Relaxed structures from a DFT study of a free-standing (101) film of 3 cation layers cut from tetragonal (P42/nmc) HfO2; indexed on a 3.6 × 3.6 × 5.2 Å cell, with 4 × (O replaced by 2 F) on each face per 45 Å² cell

They can include metastable forms, forms that only their symmetry keeps from distorting, and reference structures, such as a clean host or a free molecule. Many lattices were held, and may come from another functional. Learned potentials proposed many of the starting structures, and made any amorphous part.

A film (16 F, 12 Hf and 16 O atoms), relaxed in r2SCAN+rVV10:
44
Lattice="7.1306 0 0 3.5653 6.2695 0 0 0 24" pbc="T T F"
F 5.371 1.556 6.984
F 1.775 1.935 7.295
F 3.149 4.156 7.333
F 7.562 4.155 7.344
F 0.143 0.241 8.215
F 3.443 0.265 8.22
F 5.372 3.716 8.489
Hf 5.355 1.465 8.85
Hf 1.781 1.465 9.108
Hf 3.566 4.637 9.105
Hf 7.141 4.68 9.108
F 8.902 3.571 9.396
O 3.691 2.304 9.645
O 7.015 2.234 9.727
O 8.926 5.87 9.75
O 5.344 5.74 9.884
O 3.525 4.414 11.193
O 7.169 4.427 11.158
O 1.827 1.641 11.339
O 5.298 1.551 11.56
Hf 3.564 2.513 11.979
Hf 7.116 2.46 11.977
Hf 5.349 5.614 12.022
Hf 8.926 5.665 12.024
O 7.178 0.304 12.442
O 3.52 0.214 12.664
O 5.387 3.712 12.807
O 8.874 3.699 12.842
O 3.568 2.387 14.117
O 7.117 2.257 14.251
O 9.028 5.889 14.276
O 5.221 5.821 14.356
F 7.14 4.555 14.607
Hf 3.565 0.392 14.893
Hf 8.903 3.448 14.893
Hf 5.346 3.489 14.896
Hf 7.123 0.393 15.15
F 3.541 4.409 15.512
F 1.904 1.593 15.779
F 5.204 1.614 15.786
F 5.762 3.967 16.668
F 8.481 3.97 16.657
F 7.135 6.19 16.706
F 7.107 0.3 17.016

A film (16 F, 12 Hf and 16 O atoms), relaxed in r2SCAN+rVV10:
44
Lattice="7.1306 0 0 3.5653 6.2695 0 0 0 25.3" pbc="T T F"
F 1.735 1.677 6.993
F 6.562 4.09 7.945
F 6.008 1.181 7.994
F 3.957 2.866 8.307
F 4.393 5.841 8.676
Hf 1.941 1.579 8.835
O 3.575 0.347 8.955
O 8.886 3.693 9.026
Hf 7.259 4.723 9.604
Hf 5.16 1.483 9.671
Hf 3.47 4.393 9.785
F 7.345 1.765 9.992
F 5.483 3.574 10.044
O 3.285 2.328 10.482
O 9.138 5.835 10.45
F 5.516 5.802 10.767
O 7.548 4.085 11.616
O 5.414 1.847 11.936
O 3.647 4.451 11.911
O 1.523 1.539 12.347
Hf 3.356 2.338 12.503
O 3.563 0.239 12.645
Hf 8.843 5.505 12.65
Hf 5.194 5.76 12.801
Hf 7.019 2.582 12.897
O 6.92 0.245 13.557
O 9.001 3.645 13.664
O 5.839 4.095 13.803
F 4.151 2.204 14.432
F 2.05 0.297 14.78
O 8.47 5.815 14.877
O 7.199 2.347 15.132
F 3.7 4.573 15.264
Hf 8.616 3.889 15.644
Hf 6.751 0.373 15.678
Hf 5.347 3.364 15.86
Hf 3.453 0.378 16.441
F 2.617 2.36 16.435
O 6.873 4.577 16.419
O 5.267 1.439 16.543
F 1.166 0.3 16.966
F 9.383 5.201 17.075
F 4.596 3.841 17.538
F 3.482 0.332 18.307
